Relaxed structures from a DFT study of Mo(CH3) adsorbed on Mo(321)

They can include metastable forms and reference structures, such as a clean host or a free molecule. Learned potentials proposed many of the starting structures, and made any amorphous part.

A slab (CH3Mo67), relaxed in rev-vdW-DF2 with the first 30 atoms held:
71
Lattice="9.9571 0 0 -1.9914 11.1768 0 0 0 25" pbc="T T F"
Mo 0 0 6
Mo 7.966 1.863 6
Mo 5.974 3.726 6
Mo 3.983 5.588 6
Mo 1.991 7.451 6
Mo 0 9.314 6
Mo 2.987 0.532 6.841
Mo 0.996 2.395 6.841
Mo 8.961 4.258 6.841
Mo 6.97 6.121 6.841
Mo 4.978 7.983 6.841
Mo 2.987 9.846 6.841
Mo 5.974 1.065 7.683
Mo 3.983 2.927 7.683
Mo 1.991 4.79 7.683
Mo 0 6.653 7.683
Mo 7.966 8.516 7.683
Mo 5.974 10.379 7.683
Mo 8.961 1.597 8.525
Mo 6.97 3.46 8.525
Mo 4.978 5.322 8.525
Mo 2.987 7.185 8.525
Mo 0.996 9.048 8.525
Mo -0.996 10.911 8.525
Mo 3.983 0.266 9.366
Mo 1.991 2.129 9.366
Mo 0 3.992 9.366
Mo 7.966 5.854 9.366
Mo 5.974 7.717 9.366
Mo 3.983 9.58 9.366
Mo 6.977 0.797 10.223
Mo 4.999 2.66 10.221
Mo 3.007 4.52 10.22
Mo 1.017 6.378 10.221
Mo -0.975 8.236 10.207
Mo 6.971 10.106 10.173
Mo 0.031 1.313 11.055
Mo 8.01 3.172 11.066
Mo 6.015 5.032 11.07
Mo 4.021 6.895 11.077
Mo 2.027 8.758 11.073
Mo 0.048 10.621 11.058
Mo 3.032 1.839 11.913
Mo 1.035 3.696 11.918
Mo -0.957 5.566 11.92
Mo 6.998 7.433 11.909
Mo 4.985 9.312 11.858
Mo 3.032 11.158 11.909
Mo 7.959 9.852 12.668
Mo 7.975 0.526 12.757
Mo 5.989 2.406 12.782
Mo 4.002 4.251 12.774
Mo 2.011 6.108 12.771
Mo 0.036 7.967 12.828
Mo 0.983 1.055 13.545
Mo 8.94 2.944 13.494
Mo 6.934 4.809 13.491
Mo 4.977 6.682 13.492
Mo 3.011 8.525 13.489
Mo 0.976 10.384 13.544
Mo 3.955 1.575 14.233
Mo 1.972 3.423 14.231
Mo -0.035 5.304 14.243
Mo 3.987 10.871 14.224
Mo 7.987 7.19 14.3
Mo 6.01 9.074 14.286
Mo -1.182 9.704 14.912
C 7.216 8.29 16.21
H 6.159 8.598 16.451
H 7.308 7.297 16.697
H 7.863 8.967 16.833

A slab (CH3Mo67), relaxed in rev-vdW-DF2 with the first 30 atoms held:
71
Lattice="9.9571 0 0 -1.9914 11.1768 0 0 0 25" pbc="T T F"
Mo 0 0 6
Mo 7.966 1.863 6
Mo 5.974 3.726 6
Mo 3.983 5.588 6
Mo 1.991 7.451 6
Mo 0 9.314 6
Mo 2.987 0.532 6.841
Mo 0.996 2.395 6.841
Mo 8.961 4.258 6.841
Mo 6.97 6.121 6.841
Mo 4.978 7.983 6.841
Mo 2.987 9.846 6.841
Mo 5.974 1.065 7.683
Mo 3.983 2.927 7.683
Mo 1.991 4.79 7.683
Mo 0 6.653 7.683
Mo 7.966 8.516 7.683
Mo 5.974 10.379 7.683
Mo 8.961 1.597 8.525
Mo 6.97 3.46 8.525
Mo 4.978 5.322 8.525
Mo 2.987 7.185 8.525
Mo 0.996 9.048 8.525
Mo -0.996 10.911 8.525
Mo 3.983 0.266 9.366
Mo 1.991 2.129 9.366
Mo 0 3.992 9.366
Mo 7.966 5.854 9.366
Mo 5.974 7.717 9.366
Mo 3.983 9.58 9.366
Mo 6.979 0.791 10.225
Mo 4.998 2.66 10.218
Mo 3.008 4.519 10.223
Mo 1.014 6.376 10.224
Mo -0.975 8.236 10.21
Mo 6.972 10.106 10.17
Mo 0.029 1.309 11.052
Mo 8.011 3.172 11.066
Mo 6.011 5.035 11.073
Mo 4.022 6.893 11.075
Mo 2.031 8.758 11.073
Mo 0.039 10.622 11.052
Mo 3.035 1.836 11.913
Mo 1.038 3.698 11.915
Mo -0.964 5.57 11.925
Mo 6.992 7.444 11.89
Mo 5.01 9.299 11.889
Mo 3.027 11.16 11.898
Mo 7.961 9.852 12.687
Mo 7.967 0.53 12.757
Mo 5.986 2.409 12.78
Mo 3.999 4.248 12.778
Mo 2.008 6.101 12.779
Mo 0.041 7.954 12.81
Mo 0.966 1.079 13.542
Mo 8.935 2.949 13.489
Mo 6.935 4.808 13.46
Mo 4.986 6.688 13.508
Mo 2.995 8.516 13.49
Mo 0.96 10.358 13.537
Mo 3.964 1.557 14.228
Mo 1.956 3.431 14.236
Mo 3.946 10.886 14.212
Mo -0.072 5.29 14.298
Mo 8.049 7.276 14.332
Mo 5.984 9.033 14.251
Mo -1.133 9.787 14.916
C -0.935 6.151 16.187
H 8.122 6.732 16.523
H 8.853 5.146 16.622
H -0.063 6.623 16.673

A slab (CH3Mo67), relaxed in rev-vdW-DF2 with the first 30 atoms held:
71
Lattice="9.9571 0 0 -1.9914 11.1768 0 0 0 25" pbc="T T F"
Mo 0 0 6
Mo 7.966 1.863 6
Mo 5.974 3.726 6
Mo 3.983 5.588 6
Mo 1.991 7.451 6
Mo 0 9.314 6
Mo 2.987 0.532 6.841
Mo 0.996 2.395 6.841
Mo 8.961 4.258 6.841
Mo 6.97 6.121 6.841
Mo 4.978 7.983 6.841
Mo 2.987 9.846 6.841
Mo 5.974 1.065 7.683
Mo 3.983 2.927 7.683
Mo 1.991 4.79 7.683
Mo 0 6.653 7.683
Mo 7.966 8.516 7.683
Mo 5.974 10.379 7.683
Mo 8.961 1.597 8.525
Mo 6.97 3.46 8.525
Mo 4.978 5.322 8.525
Mo 2.987 7.185 8.525
Mo 0.996 9.048 8.525
Mo -0.996 10.911 8.525
Mo 3.983 0.266 9.366
Mo 1.991 2.129 9.366
Mo 0 3.992 9.366
Mo 7.966 5.854 9.366
Mo 5.974 7.717 9.366
Mo 3.983 9.58 9.366
Mo 6.992 0.796 10.22
Mo 5.001 2.654 10.217
Mo 3.009 4.512 10.214
Mo 1.016 6.374 10.213
Mo -0.987 8.243 10.182
Mo 6.98 10.105 10.225
Mo 0.042 1.309 11.061
Mo 8.007 3.17 11.071
Mo 6.016 5.029 11.074
Mo 4.024 6.894 11.075
Mo 2.03 8.752 11.068
Mo 0.032 10.622 11.058
Mo 3.029 1.834 11.906
Mo 1.032 3.7 11.92
Mo -0.96 5.559 11.886
Mo 6.991 7.438 11.89
Mo 5.016 9.294 11.907
Mo 3.028 11.151 11.911
Mo -0.002 7.984 12.718
Mo 7.981 0.555 12.781
Mo 6.001 2.387 12.774
Mo 4.018 4.24 12.769
Mo 2.042 6.078 12.804
Mo 7.972 9.858 12.751
Mo 0.976 1.078 13.493
Mo 8.937 2.948 13.494
Mo 6.987 4.811 13.494
Mo 4.981 6.658 13.489
Mo 0.968 10.39 13.532
Mo 2.945 8.504 13.55
Mo 3.961 1.559 14.233
Mo 1.994 3.397 14.237
Mo 7.944 7.229 14.201
Mo 5.943 9.035 14.215
Mo 3.951 10.886 14.229
Mo 0.09 5.332 14.337
Mo 0.88 7.673 14.95
H -0.146 5.155 16.625
C 0.422 6.118 16.558
H 1.389 5.937 17.056
H -0.179 6.814 17.177

A slab (CH3Mo67), relaxed in rev-vdW-DF2 with the first 30 atoms held:
71
Lattice="9.9571 0 0 -1.9914 11.1768 0 0 0 25" pbc="T T F"
Mo 0 0 6
Mo 7.966 1.863 6
Mo 5.974 3.726 6
Mo 3.983 5.588 6
Mo 1.991 7.451 6
Mo 0 9.314 6
Mo 2.987 0.532 6.841
Mo 0.996 2.395 6.841
Mo 8.961 4.258 6.841
Mo 6.97 6.121 6.841
Mo 4.978 7.983 6.841
Mo 2.987 9.846 6.841
Mo 5.974 1.065 7.683
Mo 3.983 2.927 7.683
Mo 1.991 4.79 7.683
Mo 0 6.653 7.683
Mo 7.966 8.516 7.683
Mo 5.974 10.379 7.683
Mo 8.961 1.597 8.525
Mo 6.97 3.46 8.525
Mo 4.978 5.322 8.525
Mo 2.987 7.185 8.525
Mo 0.996 9.048 8.525
Mo -0.996 10.911 8.525
Mo 3.983 0.266 9.366
Mo 1.991 2.129 9.366
Mo 0 3.992 9.366
Mo 7.966 5.854 9.366
Mo 5.974 7.717 9.366
Mo 3.983 9.58 9.366
Mo 6.995 0.784 10.211
Mo 4.999 2.651 10.205
Mo 2.994 4.514 10.175
Mo 1.007 6.38 10.227
Mo -0.974 8.245 10.218
Mo 6.993 10.107 10.223
Mo 0.044 1.308 11.077
Mo 8.006 3.171 11.073
Mo 6.017 5.024 11.064
Mo 4.018 6.893 11.06
Mo 2.035 8.763 11.062
Mo 0.04 10.624 11.073
Mo 3.014 1.854 11.906
Mo 1.021 3.715 11.888
Mo -0.968 5.574 11.898
Mo 7.011 7.418 11.917
Mo 5.017 9.28 11.91
Mo 3.036 11.151 11.904
Mo 3.973 4.259 12.706
Mo 1.985 6.129 12.735
Mo 8.001 0.517 12.773
Mo 6.049 2.354 12.781
Mo 0.011 8.013 12.783
Mo 7.982 9.832 12.774
Mo 1 1.11 13.507
Mo 8.989 2.934 13.498
Mo 6.946 4.765 13.54
Mo 4.957 6.657 13.529
Mo 2.965 8.536 13.486
Mo 0.961 10.379 13.488
Mo 4.036 1.602 14.24
Mo -0.051 5.317 14.211
Mo 7.941 7.152 14.239
Mo 5.952 9.004 14.228
Mo 3.972 10.873 14.238
Mo 2.031 3.516 14.328
Mo 4.715 3.96 14.986
H 1.884 4.526 16.186
C 3.024 4.636 16.261
H 3.134 5.72 16.425
H 3.273 4.088 17.193
